Relaxed surfaces of Ca6GeO8 (Fm-3m)

Miller indices refer to the conventional cell with roughly a = 9.5 Å. A slab's termination, or an adsorbate's site, needn't be the most stable one. Unless it was free, the lattice is the bulk crystal's, which may come from another functional.

A (100) slab (18 Ca, 3 Ge and 24 O atoms), relaxed in r2SCAN with the first 15 atoms held:
45
Lattice="6.6463 0 0 0 6.6463 0 0 0 27.1527" pbc="T T F"
O 3.323 3.323 12.21
O 3.323 0 12.593
Ca 1.662 1.662 12.593
Ca 4.985 1.662 12.593
O 0 3.323 12.593
Ca 1.662 4.985 12.593
Ca 4.985 4.985 12.593
O 0 0 12.977
Ge 0 0 14.943
Ca 3.323 0 14.943
O 1.39 1.39 14.943
O 5.256 1.39 14.943
Ca 0 3.323 14.943
O 1.39 5.256 14.943
O 5.256 5.256 14.943
O 0 0 7.759
O 3.323 0 7.927
O 0 3.323 7.927
Ca 1.629 1.629 7.952
Ca 5.017 1.629 7.952
Ca 1.629 5.017 7.952
Ca 5.017 5.017 7.952
O 3.323 3.323 8.229
Ca 3.323 0 10.241
O 1.942 1.942 10.238
O 4.705 1.942 10.238
Ca 0 3.323 10.241
Ge 3.323 3.323 10.235
O 1.942 4.705 10.238
O 4.705 4.705 10.238
O 0 0 16.903
O 3.323 0 17.346
Ca 1.648 1.648 17.288
Ca 4.999 1.648 17.288
O 0 3.323 17.346
Ca 1.648 4.999 17.288
Ca 4.999 4.999 17.288
O 3.323 3.323 17.461
Ge 3.323 3.323 19.33
O 1.995 1.995 19.585
O 4.651 1.995 19.585
O 1.995 4.651 19.585
O 4.651 4.651 19.585
Ca 3.323 0 19.747
Ca 0 3.323 19.747

A (211) slab (36 Ca, 6 Ge and 48 O atoms), relaxed in r2SCAN:
90
Lattice="6.6463 0 0 0 16.28 0 0 0 26.5317" pbc="T T F"
Ca 4.932 5.436 7.695
O 5.019 9.606 7.72
Ca 2.041 14.356 7.736
O 1.283 10.101 7.803
O 3.163 0.011 8.131
Ca 3.289 10.985 8.386
O 6.448 6.641 8.537
Ge 6.365 10.403 8.514
O 0.208 15.137 8.602
Ca 3.28 2.52 8.674
O 3.317 6.4 8.823
O 5.041 3.767 9.122
Ca 1.558 7.974 9.051
O 5.581 11.874 9.135
O 2.12 12.729 9.262
Ca 4.902 8.033 9.421
Ca 5.023 16.143 9.454
O 2.063 4.121 9.705
Ca 1.598 0.116 9.772
O 6.606 9.524 10.121
Ca 0.025 5.219 10.23
Ca 0.159 13.55 10.208
O 3.27 9.523 10.268
Ge 3.111 5.47 10.464
O 3.331 1.412 10.601
O 6.616 1.18 10.849
O 4.615 6.401 11.128
O 1.788 6.55 11.141
Ca 1.697 10.937 11.172
Ca 4.961 10.878 11.281
Ca 5.013 2.702 11.361
O 5.26 15.163 11.539
Ca 1.678 2.704 11.591
O 1.39 15.199 11.653
O 3.302 4.303 12.025
Ca 3.187 8.178 12.184
O 0.018 12.215 12.199
O 6.613 4.056 12.371
Ge 6.621 16.269 12.425
Ca 3.362 0.018 12.46
O 3.302 12.002 12.548
O 5.244 1.112 13.238
Ca 4.931 5.414 13.226
Ca 4.996 13.567 13.237
O 1.366 1.15 13.27
Ca 1.608 5.439 13.306
O 1.921 9.741 13.294
O 4.689 9.703 13.262
Ca 1.673 13.567 13.294
O 6.626 15.132 13.983
Ca 0.039 10.835 14.072
Ge 3.298 10.865 14.107
O 3.29 6.798 14.16
Ca 6.51 2.675 14.348
O 3.341 14.919 14.333
O 6.626 6.55 14.507
Ca 5.001 8.149 14.941
O 4.713 11.935 14.879
O 1.937 11.971 14.993
Ca 1.69 8.151 15.17
Ca 1.638 16.255 15.251
O 5.111 4.303 15.391
O 1.292 4.453 15.404
Ca 5.02 16.196 15.36
O 3.293 9.673 15.683
O 0.007 9.441 15.931
Ge 6.434 5.383 16.068
O 6.593 1.33 16.263
Ca 3.348 5.634 16.302
Ca 3.483 13.584 16.323
O 3.283 1.33 16.411
O 5.386 6.732 16.827
Ca 4.921 10.738 16.76
Ca 1.578 2.82 17.11
Ca 1.7 10.99 17.078
O 5.443 14.404 17.27
O 1.718 7.086 17.41
O 2.258 15.259 17.397
Ca 4.882 2.88 17.481
O 6.64 4.453 17.709
Ca 6.603 8.333 17.857
O 3.532 11.996 17.929
Ge 3.042 0.45 18.017
O 3.125 4.212 17.994
Ca 6.613 16.149 18.146
O 6.486 10.842 18.401
O 4.606 0.753 18.729
O 1.696 1.247 18.812
Ca 1.609 5.417 18.837
Ca 5.364 12.777 18.796

A (210) slab (30 Ca, 5 Ge and 40 O atoms), relaxed in r2SCAN with the first 29 atoms held:
75
Lattice="9.3993 0 0 -4.6996 10.5087 0 0 0 24.9926" pbc="T T F"
O 4.7 3.86 10.834
Ca 2.35 4.203 11.006
Ca 7.049 4.203 11.006
O -2.35 9.458 11.006
Ca 0 9.458 11.006
O 2.35 9.458 11.006
Ca 4.7 9.458 11.006
O 0 4.547 11.177
O 4.7 1.222 11.713
Ca 2.35 1.051 12.057
Ca 7.049 1.051 12.057
O -1.966 6.305 12.057
Ge 0 6.305 12.057
O 1.966 6.305 12.057
O 0 0.879 12.4
O 0 8.064 12.936
Ca 0 3.153 13.108
O 2.35 3.153 13.108
Ca 4.7 3.153 13.108
O 7.049 3.153 13.108
Ca -2.35 8.407 13.108
Ca 2.35 8.407 13.108
O 4.7 8.75 13.279
O 0 5.426 13.815
Ge 0 0 14.158
O 1.966 0 14.158
O 7.433 0 14.158
Ca -2.35 5.254 14.158
Ca 2.35 5.254 14.158
O 0 3.416 7.744
O -3.03 8.494 7.808
O 3.03 8.494 7.808
Ca 2.206 3.22 7.928
Ca 7.193 3.22 7.928
O 4.7 3.022 8.198
Ge 4.7 8.653 8.288
Ca 4.7 5.166 8.935
Ca 0 5.253 8.919
O 4.7 10.33 8.943
Ca -2.281 10.485 8.878
Ca 2.281 10.485 8.878
O 2.365 5.189 8.957
O 7.034 5.189 8.957
O 4.7 0.303 9.115
O 4.7 7.478 9.721
O 2.72 2.07 9.871
Ge 4.7 2.079 9.868
O 6.679 2.07 9.871
Ca -2.314 7.296 9.865
Ca 2.314 7.296 9.865
O 0 7.206 10.253
O 4.7 5.164 14.347
O 0 1.742 15.078
Ca 2.334 2.126 15.335
Ca 7.066 2.126 15.335
Ca 0 7.35 15.336
Ca 4.7 7.39 15.317
O -2.368 7.302 15.367
O 2.368 7.302 15.367
O 4.7 2.51 15.526
Ge 4.7 4.351 16.007
O 4.7 9.615 15.951
O 2.828 4.208 16.149
O 6.571 4.208 16.149
Ca -2.257 9.52 16.163
Ca 2.257 9.52 16.163
O 0 9.516 16.307
O 4.7 5.809 17.149
Ca 0 0.959 17.234
O 2.318 0.93 17.27
O 7.081 0.93 17.27
Ca 4.7 0.97 17.298
Ca -2.177 5.926 17.311
Ca 2.177 5.926 17.311
O 0 6.135 17.259

A (311) slab (48 Ca, 8 Ge and 64 O atoms), relaxed in r2SCAN with the first 46 atoms held:
120
Lattice="11.5117 0 0 3.8372 12.7267 0 0 0 26.356" pbc="T T F"
O 11.825 1.924 11.168
O 12.628 4.587 11.168
O 13.744 8.288 11.168
O 14.546 10.95 11.168
Ge 1.919 2.892 11.761
Ca 7.674 2.892 11.761
Ca 2.878 6.074 11.761
Ca 8.634 6.074 11.761
Ge 3.837 9.256 11.761
Ca 9.593 9.256 11.761
Ca 4.797 12.437 11.761
Ca 10.552 12.437 11.761
O 2.721 1.198 12.354
O 3.524 3.861 12.354
O 4.64 7.562 12.354
O 5.443 10.224 12.354
O 9.593 4.049 12.469
O 11.512 10.413 12.469
O 8.477 0.915 12.817
O 10.396 7.278 12.817
Ca 4.797 2.025 13.178
Ca 10.552 2.025 13.178
Ca 11.512 5.206 13.178
Ca 6.715 8.388 13.178
Ca 12.471 8.388 13.178
Ca 13.43 11.57 13.178
O 1.116 3.134 13.539
O 3.035 9.498 13.539
O 0 0 13.886
O 1.919 6.363 13.886
O 6.069 0.189 14.002
O 6.872 2.851 14.002
O 7.988 6.552 14.002
O 8.79 9.214 14.002
Ca 1.919 1.157 14.595
Ge 7.674 1.157 14.595
Ca 2.878 4.339 14.595
Ca 8.634 4.339 14.595
Ca 3.837 7.52 14.595
Ge 9.593 7.52 14.595
Ca 4.797 10.702 14.595
Ca 10.552 10.702 14.595
O 9.28 2.125 15.188
O 10.396 5.826 15.188
O 11.198 8.488 15.188
O 12.314 12.19 15.188
Ca 9.882 2.298 7.571
Ca 5.026 5.421 7.62
O 13.246 6.613 7.694
Ca 11.906 8.325 7.681
O 10.735 0.478 8.059
O 11.56 3.382 8.296
O 13.477 9.669 8.302
O 4.887 0.147 8.424
O 6.107 3.686 8.367
O 6.877 6.237 8.381
O 8.434 9.968 8.421
Ca 6.657 1.417 8.868
Ca 1.707 4.75 8.864
Ca 3.547 11.201 8.883
Ca 1.01 1.431 8.951
Ca 8.77 7.764 8.965
Ca 2.994 7.877 9.029
Ge 9.28 11.332 9.097
Ge 7.547 4.652 9.189
O 8.434 2.961 9.319
O 3.965 5.736 9.541
O 10.969 11.804 9.465
O 9.121 5.505 9.553
O 10.742 8.581 9.594
O 5.652 12.154 9.704
O 2.722 2.704 9.977
O 4.699 8.995 9.983
Ca 12.392 10.052 10.249
Ca 6.621 10.175 10.202
Ca 3.692 0.613 10.317
Ca 10.581 3.795 10.282
Ca 4.719 3.724 10.375
Ca 5.767 6.983 10.415
O 8.656 11.301 10.834
O 6.787 4.835 10.857
O 5.796 1.738 11.003
O 7.689 8.081 11.014
O 5.754 8.648 15.349
O 3.807 2.344 15.354
O 4.695 5.457 15.516
O 6.695 11.887 15.524
Ca 4.926 0.239 16.032
Ca 5.82 3.386 16.006
Ca 6.741 6.683 15.97
Ca 10.554 0.154 16.062
Ca 12.486 6.781 16.089
Ca 7.761 9.826 16.134
O 6.892 1.447 16.377
O 8.747 7.763 16.381
O 9.64 10.941 16.627
O 3.608 10.807 16.662
O 3.123 7.321 16.792
O 1.206 0.876 16.891
O 7.569 4.653 16.932
O 2.249 4.825 17.05
Ge 3.932 5.733 17.165
Ca 9.587 5.853 17.329
Ge 6.179 12.254 17.256
Ca 4.671 8.996 17.377
Ca 11.418 12.187 17.444
Ca 2.905 2.539 17.484
Ca 9.021 2.528 17.475
Ca 10.768 9.036 17.532
O 3.663 0.507 17.924
O 4.583 4.13 17.995
O 5.365 6.683 17.989
O 6.153 10.659 17.966
O 9.497 0.465 18.051
O 11.402 6.883 18.053
O 10.324 4.07 18.435
O 12.159 10.39 18.478
Ca 14.07 11.233 18.622
Ca 6.39 4.981 18.777
Ca 12.153 5.055 18.787
